Relaxed structures from a DFT study of MoO2Cl2 adsorbed on diamond(100)-(2×1), with one H on each dimer atom

They can include metastable forms and reference structures, such as a clean host or a free molecule. Learned potentials proposed many of the starting structures, and made any amorphous part.

A slab (C128Cl2H32MoO2), relaxed in r2SCAN+rVV10 with the first 64 atoms held:
165
Lattice="10.0616 0 0 0 10.0616 0 0 0 29" pbc="T T F"
H 0 0.053 5.001
H 2.515 0.054 5
H 5.031 0.055 5
H 7.546 0.054 5
H 0 2.539 5.028
H 2.516 2.54 5.028
H 5.031 2.541 5.029
H 7.546 2.54 5.028
H 0 5.085 5
H 2.516 5.085 5
H 5.031 5.085 5.001
H 7.546 5.085 5
H 0 7.57 5.028
H 2.517 7.57 5.029
H 5.031 7.57 5.028
H 7.545 7.57 5.029
C 0 0.473 6.012
C 2.515 0.473 6.011
C 5.031 0.474 6.012
C 7.546 0.473 6.011
C 0 2.096 6.029
C 2.515 2.097 6.029
C 5.031 2.097 6.03
C 7.546 2.097 6.029
C 0 5.504 6.012
C 2.515 5.504 6.012
C 5.031 5.504 6.012
C 7.546 5.504 6.012
C 0 7.127 6.03
C 2.516 7.127 6.03
C 5.031 7.127 6.029
C 7.546 7.127 6.03
C 1.258 0.11 6.818
C 3.773 0.11 6.818
C 6.288 0.11 6.818
C 8.804 0.11 6.818
C 1.258 2.446 6.843
C 3.773 2.446 6.844
C 6.289 2.446 6.844
C 8.804 2.446 6.843
C 1.258 5.141 6.818
C 3.773 5.141 6.819
C 6.288 5.141 6.819
C 8.804 5.141 6.818
C 1.258 7.477 6.843
C 3.774 7.477 6.843
C 6.288 7.477 6.843
C 8.804 7.477 6.843
C 1.258 3.808 7.638
C 3.773 3.808 7.638
C 6.289 3.808 7.638
C 8.804 3.808 7.638
C 1.258 8.839 7.638
C 3.773 8.839 7.638
C 6.288 8.839 7.638
C 8.804 8.839 7.638
C 1.258 1.258 7.823
C 3.773 1.258 7.823
C 6.288 1.258 7.823
C 8.804 1.258 7.823
C 1.258 6.289 7.823
C 3.773 6.289 7.824
C 6.288 6.289 7.824
C 8.804 6.289 7.823
C 0 3.808 8.563
C 2.515 3.808 8.563
C 5.031 3.808 8.563
C 7.546 3.809 8.563
C 0 8.839 8.563
C 2.515 8.839 8.563
C 5.031 8.839 8.563
C 7.546 8.839 8.563
C 0 1.261 8.675
C 2.515 1.261 8.675
C 5.031 1.261 8.675
C 7.546 1.261 8.675
C 0 6.292 8.675
C 2.515 6.292 8.675
C 5.031 6.292 8.675
C 7.546 6.292 8.675
C 0 2.556 9.457
C 2.515 2.556 9.457
C 5.031 2.556 9.457
C 7.546 2.556 9.457
C 0 7.587 9.456
C 2.515 7.587 9.457
C 5.031 7.587 9.457
C 7.546 7.587 9.457
C 0 0.009 9.569
C 2.515 0.008 9.569
C 5.031 0.008 9.569
C 7.546 0.008 9.569
C 0 5.039 9.568
C 2.515 5.039 9.569
C 5.031 5.039 9.569
C 7.546 5.039 9.569
C 1.258 2.558 10.308
C 3.773 2.558 10.308
C 6.289 2.558 10.308
C 8.804 2.558 10.308
C 1.257 7.589 10.308
C 3.773 7.589 10.308
C 6.288 7.589 10.308
C 8.804 7.589 10.307
C 1.258 0.009 10.494
C 3.773 0.009 10.494
C 6.288 0.009 10.494
C 8.804 0.009 10.494
C 1.258 5.04 10.494
C 3.773 5.04 10.494
C 6.288 5.04 10.494
C 8.804 5.04 10.494
C 1.258 1.371 11.289
C 3.773 1.371 11.289
C 6.289 1.371 11.289
C 8.804 1.371 11.289
C 1.258 3.707 11.313
C 3.773 3.707 11.313
C 6.289 3.707 11.313
C 8.804 3.707 11.313
C 1.258 6.402 11.288
C 3.772 6.401 11.289
C 6.289 6.402 11.289
C 8.804 6.402 11.289
C 1.258 8.738 11.313
C 3.772 8.738 11.313
C 6.289 8.738 11.312
C 8.804 8.738 11.312
C 0 1.721 12.103
C 2.515 1.721 12.103
C 5.031 1.721 12.102
C 7.546 1.721 12.103
C 0 3.344 12.12
C 2.515 3.345 12.12
C 5.031 3.344 12.12
C 7.546 3.344 12.12
C 0 6.752 12.102
C 2.514 6.75 12.102
C 5.03 6.751 12.103
C 7.547 6.752 12.102
C 0 8.375 12.119
C 2.515 8.373 12.12
C 5.03 8.374 12.117
C 7.547 8.375 12.119
H 0.001 1.28 13.105
H 2.514 1.279 13.104
H 5.032 1.28 13.104
H 7.546 1.28 13.105
H 0.001 3.764 13.131
H 2.516 3.765 13.131
H 5.03 3.764 13.132
H 7.546 3.764 13.131
H 0.001 6.311 13.105
H 2.514 6.312 13.103
H 5.029 6.308 13.105
H 7.547 6.31 13.104
H 0 8.794 13.131
H 2.513 8.791 13.132
H 5.032 8.804 13.126
H 7.549 8.797 13.128
O 3.388 7.109 15.316
Cl 3.917 0.222 15.609
Cl 6.553 7.624 15.691
Mo 4.413 8.152 16.139
O 4.126 7.919 17.772

A slab (C128Cl2H32MoO2), relaxed in r2SCAN+rVV10 with the first 64 atoms held:
165
Lattice="10.0616 0 0 0 10.0616 0 0 0 29" pbc="T T F"
H 0 0.053 5.001
H 2.515 0.054 5
H 5.031 0.055 5
H 7.546 0.054 5
H 0 2.539 5.028
H 2.516 2.54 5.028
H 5.031 2.541 5.029
H 7.546 2.54 5.028
H 0 5.085 5
H 2.516 5.085 5
H 5.031 5.085 5.001
H 7.546 5.085 5
H 0 7.57 5.028
H 2.517 7.57 5.029
H 5.031 7.57 5.028
H 7.545 7.57 5.029
C 0 0.473 6.012
C 2.515 0.473 6.011
C 5.031 0.474 6.012
C 7.546 0.473 6.011
C 0 2.096 6.029
C 2.515 2.097 6.029
C 5.031 2.097 6.03
C 7.546 2.097 6.029
C 0 5.504 6.012
C 2.515 5.504 6.012
C 5.031 5.504 6.012
C 7.546 5.504 6.012
C 0 7.127 6.03
C 2.516 7.127 6.03
C 5.031 7.127 6.029
C 7.546 7.127 6.03
C 1.258 0.11 6.818
C 3.773 0.11 6.818
C 6.288 0.11 6.818
C 8.804 0.11 6.818
C 1.258 2.446 6.843
C 3.773 2.446 6.844
C 6.289 2.446 6.844
C 8.804 2.446 6.843
C 1.258 5.141 6.818
C 3.773 5.141 6.819
C 6.288 5.141 6.819
C 8.804 5.141 6.818
C 1.258 7.477 6.843
C 3.774 7.477 6.843
C 6.288 7.477 6.843
C 8.804 7.477 6.843
C 1.258 3.808 7.638
C 3.773 3.808 7.638
C 6.289 3.808 7.638
C 8.804 3.808 7.638
C 1.258 8.839 7.638
C 3.773 8.839 7.638
C 6.288 8.839 7.638
C 8.804 8.839 7.638
C 1.258 1.258 7.823
C 3.773 1.258 7.823
C 6.288 1.258 7.823
C 8.804 1.258 7.823
C 1.258 6.289 7.823
C 3.773 6.289 7.824
C 6.288 6.289 7.824
C 8.804 6.289 7.823
C 0 3.809 8.563
C 2.515 3.809 8.563
C 5.031 3.809 8.563
C 7.546 3.809 8.563
C 0 8.839 8.563
C 2.515 8.839 8.563
C 5.031 8.839 8.563
C 7.546 8.839 8.563
C 0 1.261 8.675
C 2.515 1.261 8.675
C 5.031 1.261 8.675
C 7.546 1.261 8.675
C 0 6.292 8.675
C 2.515 6.292 8.675
C 5.031 6.292 8.675
C 7.546 6.292 8.675
C 0 2.556 9.456
C 2.515 2.556 9.456
C 5.031 2.556 9.456
C 7.546 2.555 9.456
C 0 7.587 9.457
C 2.515 7.587 9.457
C 5.031 7.587 9.457
C 7.546 7.587 9.457
C 0 0.008 9.569
C 2.515 0.008 9.569
C 5.031 0.008 9.569
C 7.546 0.008 9.569
C 0 5.039 9.569
C 2.515 5.039 9.569
C 5.031 5.039 9.569
C 7.546 5.039 9.569
C 1.258 2.558 10.308
C 3.773 2.558 10.307
C 6.289 2.558 10.308
C 8.804 2.558 10.308
C 1.258 7.589 10.308
C 3.773 7.589 10.309
C 6.289 7.589 10.308
C 8.804 7.589 10.308
C 1.258 0.009 10.494
C 3.773 0.009 10.494
C 6.289 0.009 10.494
C 8.804 0.009 10.494
C 1.258 5.04 10.494
C 3.773 5.04 10.494
C 6.289 5.04 10.494
C 8.804 5.04 10.494
C 1.257 1.371 11.289
C 3.774 1.371 11.288
C 6.289 1.371 11.289
C 8.804 1.371 11.289
C 1.257 3.707 11.313
C 3.774 3.707 11.312
C 6.289 3.707 11.312
C 8.804 3.707 11.313
C 1.257 6.402 11.289
C 3.773 6.402 11.29
C 6.289 6.402 11.289
C 8.804 6.402 11.289
C 1.257 8.738 11.313
C 3.773 8.738 11.314
C 6.289 8.738 11.313
C 8.804 8.738 11.313
C 0 1.721 12.102
C 2.516 1.721 12.101
C 5.031 1.721 12.102
C 7.546 1.721 12.103
C 0 3.344 12.12
C 2.515 3.342 12.115
C 5.031 3.344 12.119
C 7.546 3.344 12.119
C -0.001 6.752 12.103
C 2.515 6.752 12.103
C 5.031 6.752 12.102
C 7.546 6.752 12.103
C 0 8.374 12.12
C 2.515 8.375 12.12
C 5.031 8.375 12.12
C 7.546 8.375 12.12
H -0.001 1.28 13.104
H 2.517 1.279 13.102
H 5.03 1.281 13.105
H 7.547 1.28 13.105
H 2.517 3.768 13.127
H 5.033 3.763 13.129
H 7.547 3.764 13.131
H 10.06 3.767 13.129
H 0.001 6.312 13.104
H 2.513 6.313 13.106
H 5.031 6.311 13.104
H 7.548 6.311 13.105
H 0 8.793 13.131
H 2.515 8.794 13.132
H 5.031 8.793 13.131
H 7.547 8.794 13.131
O 0.852 5.279 15.191
Cl 4.029 4.936 15.649
Cl 1.497 2.164 15.738
Mo 1.905 4.346 16.107
O 1.582 4.695 17.713

A slab (C128Cl2H32MoO2), relaxed in r2SCAN+rVV10 with the first 64 atoms held:
165
Lattice="10.0616 0 0 0 10.0616 0 0 0 29" pbc="T T F"
H 0 0.053 5.001
H 2.515 0.054 5
H 5.031 0.055 5
H 7.546 0.054 5
H 0 2.539 5.028
H 2.516 2.54 5.028
H 5.031 2.541 5.029
H 7.546 2.54 5.028
H 0 5.085 5
H 2.516 5.085 5
H 5.031 5.085 5.001
H 7.546 5.085 5
H 0 7.57 5.028
H 2.517 7.57 5.029
H 5.031 7.57 5.028
H 7.545 7.57 5.029
C 0 0.473 6.012
C 2.515 0.473 6.011
C 5.031 0.474 6.012
C 7.546 0.473 6.011
C 0 2.096 6.029
C 2.515 2.097 6.029
C 5.031 2.097 6.03
C 7.546 2.097 6.029
C 0 5.504 6.012
C 2.515 5.504 6.012
C 5.031 5.504 6.012
C 7.546 5.504 6.012
C 0 7.127 6.03
C 2.516 7.127 6.03
C 5.031 7.127 6.029
C 7.546 7.127 6.03
C 1.258 0.11 6.818
C 3.773 0.11 6.818
C 6.288 0.11 6.818
C 8.804 0.11 6.818
C 1.258 2.446 6.843
C 3.773 2.446 6.844
C 6.289 2.446 6.844
C 8.804 2.446 6.843
C 1.258 5.141 6.818
C 3.773 5.141 6.819
C 6.288 5.141 6.819
C 8.804 5.141 6.818
C 1.258 7.477 6.843
C 3.774 7.477 6.843
C 6.288 7.477 6.843
C 8.804 7.477 6.843
C 1.258 3.808 7.638
C 3.773 3.808 7.638
C 6.289 3.808 7.638
C 8.804 3.808 7.638
C 1.258 8.839 7.638
C 3.773 8.839 7.638
C 6.288 8.839 7.638
C 8.804 8.839 7.638
C 1.258 1.258 7.823
C 3.773 1.258 7.823
C 6.288 1.258 7.823
C 8.804 1.258 7.823
C 1.258 6.289 7.823
C 3.773 6.289 7.824
C 6.288 6.289 7.824
C 8.804 6.289 7.823
C 0 3.808 8.563
C 2.515 3.808 8.563
C 5.031 3.808 8.563
C 7.546 3.809 8.563
C 0 8.839 8.563
C 2.515 8.839 8.563
C 5.031 8.84 8.563
C 7.546 8.839 8.563
C 0 1.261 8.675
C 2.515 1.261 8.675
C 5.031 1.261 8.675
C 7.546 1.261 8.675
C 0 6.292 8.675
C 2.515 6.292 8.675
C 5.031 6.292 8.675
C 7.546 6.292 8.675
C 0 2.556 9.457
C 2.515 2.556 9.457
C 5.031 2.556 9.457
C 7.546 2.556 9.457
C 0 7.587 9.456
C 2.515 7.587 9.456
C 5.031 7.587 9.457
C 7.546 7.587 9.456
C 0 0.009 9.568
C 2.515 0.009 9.569
C 5.031 0.008 9.569
C 7.546 0.009 9.568
C 0 5.039 9.569
C 2.515 5.039 9.569
C 5.031 5.039 9.569
C 7.546 5.039 9.569
C 1.258 2.558 10.308
C 3.773 2.558 10.308
C 6.288 2.558 10.308
C 8.804 2.558 10.308
C 1.258 7.589 10.308
C 3.773 7.589 10.308
C 6.289 7.589 10.308
C 8.804 7.589 10.307
C 1.258 0.009 10.494
C 3.773 0.009 10.494
C 6.289 0.009 10.494
C 8.804 0.009 10.494
C 1.258 5.04 10.494
C 3.773 5.04 10.494
C 6.289 5.04 10.494
C 8.804 5.04 10.494
C 1.258 1.371 11.289
C 3.773 1.371 11.289
C 6.289 1.371 11.289
C 8.804 1.371 11.289
C 1.258 3.707 11.313
C 3.773 3.707 11.313
C 6.289 3.707 11.313
C 8.804 3.707 11.313
C 1.257 6.402 11.289
C 3.774 6.402 11.288
C 6.289 6.402 11.288
C 8.804 6.402 11.289
C 1.257 8.738 11.312
C 3.773 8.738 11.313
C 6.289 8.738 11.312
C 8.804 8.738 11.312
C 0 1.721 12.103
C 2.515 1.721 12.103
C 5.031 1.721 12.103
C 7.546 1.721 12.103
C 0 3.344 12.119
C 2.516 3.344 12.119
C 5.031 3.344 12.12
C 7.546 3.344 12.12
C 0 6.754 12.103
C 2.515 6.754 12.1
C 5.032 6.752 12.101
C 7.546 6.753 12.102
C -0.001 8.377 12.119
C 2.515 8.377 12.119
C 5.031 8.375 12.119
C 7.546 8.376 12.119
H 0.001 1.279 13.105
H 2.514 1.28 13.105
H 5.031 1.28 13.105
H 7.547 1.28 13.105
H 2.516 3.763 13.13
H 5.03 3.764 13.131
H 7.547 3.764 13.131
H 10.061 3.764 13.13
H 2.517 6.302 13.1
H 5.033 6.309 13.102
H 7.546 6.312 13.105
H 10.06 6.314 13.106
H 0 8.794 13.129
H 2.513 8.799 13.129
H 5.031 8.796 13.129
H 7.548 8.795 13.13
O 0.982 8.123 15.335
Cl 1.335 4.92 15.619
Cl 4.113 7.429 15.711
Mo 1.946 7.021 16.156
O 1.671 7.267 17.79

A slab (C128Cl2H32MoO2), relaxed in r2SCAN+rVV10 with the first 64 atoms held:
165
Lattice="10.0616 0 0 0 10.0616 0 0 0 29" pbc="T T F"
H 0 0.053 5.001
H 2.515 0.054 5
H 5.031 0.055 5
H 7.546 0.054 5
H 0 2.539 5.028
H 2.516 2.54 5.028
H 5.031 2.541 5.029
H 7.546 2.54 5.028
H 0 5.085 5
H 2.516 5.085 5
H 5.031 5.085 5.001
H 7.546 5.085 5
H 0 7.57 5.028
H 2.517 7.57 5.029
H 5.031 7.57 5.028
H 7.545 7.57 5.029
C 0 0.473 6.012
C 2.515 0.473 6.011
C 5.031 0.474 6.012
C 7.546 0.473 6.011
C 0 2.096 6.029
C 2.515 2.097 6.029
C 5.031 2.097 6.03
C 7.546 2.097 6.029
C 0 5.504 6.012
C 2.515 5.504 6.012
C 5.031 5.504 6.012
C 7.546 5.504 6.012
C 0 7.127 6.03
C 2.516 7.127 6.03
C 5.031 7.127 6.029
C 7.546 7.127 6.03
C 1.258 0.11 6.818
C 3.773 0.11 6.818
C 6.288 0.11 6.818
C 8.804 0.11 6.818
C 1.258 2.446 6.843
C 3.773 2.446 6.844
C 6.289 2.446 6.844
C 8.804 2.446 6.843
C 1.258 5.141 6.818
C 3.773 5.141 6.819
C 6.288 5.141 6.819
C 8.804 5.141 6.818
C 1.258 7.477 6.843
C 3.774 7.477 6.843
C 6.288 7.477 6.843
C 8.804 7.477 6.843
C 1.258 3.808 7.638
C 3.773 3.808 7.638
C 6.289 3.808 7.638
C 8.804 3.808 7.638
C 1.258 8.839 7.638
C 3.773 8.839 7.638
C 6.288 8.839 7.638
C 8.804 8.839 7.638
C 1.258 1.258 7.823
C 3.773 1.258 7.823
C 6.288 1.258 7.823
C 8.804 1.258 7.823
C 1.258 6.289 7.823
C 3.773 6.289 7.824
C 6.288 6.289 7.824
C 8.804 6.289 7.823
C 0 3.808 8.563
C 2.515 3.808 8.563
C 5.031 3.808 8.563
C 7.546 3.809 8.563
C 0 8.839 8.563
C 2.515 8.839 8.563
C 5.031 8.84 8.563
C 7.546 8.839 8.563
C 0 1.261 8.675
C 2.515 1.261 8.675
C 5.031 1.261 8.675
C 7.546 1.261 8.675
C 0 6.292 8.675
C 2.515 6.292 8.675
C 5.031 6.292 8.675
C 7.546 6.292 8.675
C 0 2.556 9.457
C 2.515 2.556 9.457
C 5.031 2.556 9.457
C 7.546 2.556 9.457
C 0 7.587 9.456
C 2.516 7.587 9.456
C 5.031 7.587 9.457
C 7.546 7.587 9.457
C 0 0.008 9.568
C 2.516 0.008 9.569
C 5.031 0.008 9.569
C 7.546 0.009 9.568
C 0 5.039 9.569
C 2.515 5.039 9.569
C 5.031 5.039 9.569
C 7.546 5.039 9.569
C 1.258 2.558 10.308
C 3.773 2.558 10.309
C 6.288 2.558 10.309
C 8.804 2.558 10.308
C 1.258 7.589 10.307
C 3.773 7.589 10.308
C 6.288 7.589 10.308
C 8.804 7.589 10.307
C 1.258 0.009 10.494
C 3.773 0.009 10.495
C 6.288 0.009 10.494
C 8.804 0.009 10.493
C 1.258 5.04 10.494
C 3.773 5.04 10.494
C 6.289 5.04 10.495
C 8.804 5.04 10.494
C 1.258 1.371 11.289
C 3.773 1.371 11.29
C 6.288 1.371 11.29
C 8.804 1.371 11.288
C 1.258 3.707 11.313
C 3.773 3.707 11.314
C 6.289 3.707 11.313
C 8.804 3.707 11.313
C 1.258 6.401 11.288
C 3.774 6.402 11.288
C 6.289 6.402 11.29
C 8.803 6.402 11.289
C 1.258 8.738 11.312
C 3.773 8.738 11.314
C 6.289 8.738 11.313
C 8.803 8.738 11.312
C -0.001 1.721 12.101
C 2.515 1.721 12.103
C 5.031 1.721 12.103
C 7.546 1.721 12.103
C 0 3.344 12.119
C 2.515 3.344 12.12
C 5.031 3.344 12.12
C 7.546 3.344 12.12
C -0.001 6.752 12.102
C 2.516 6.751 12.1
C 5.031 6.752 12.103
C 7.546 6.754 12.104
C 0 8.374 12.116
C 2.515 8.374 12.119
C 5.031 8.375 12.12
C 7.546 8.376 12.119
H 2.515 1.28 13.105
H 5.031 1.28 13.105
H 7.548 1.279 13.105
H 10.059 1.28 13.102
H 0 3.763 13.131
H 2.514 3.764 13.131
H 5.031 3.764 13.131
H 7.546 3.764 13.131
H 2.519 6.307 13.1
H 5.03 6.312 13.105
H 7.548 6.318 13.108
H 10.058 6.309 13.102
H 2.515 8.794 13.131
H 5.032 8.794 13.131
H 7.546 8.792 13.131
H 10.06 8.805 13.123
O 8.603 8.029 15.371
Cl 0.872 0.199 15.66
Cl 1.392 6.559 15.768
Mo 10.045 8.261 16.198
O 9.668 8.256 17.83
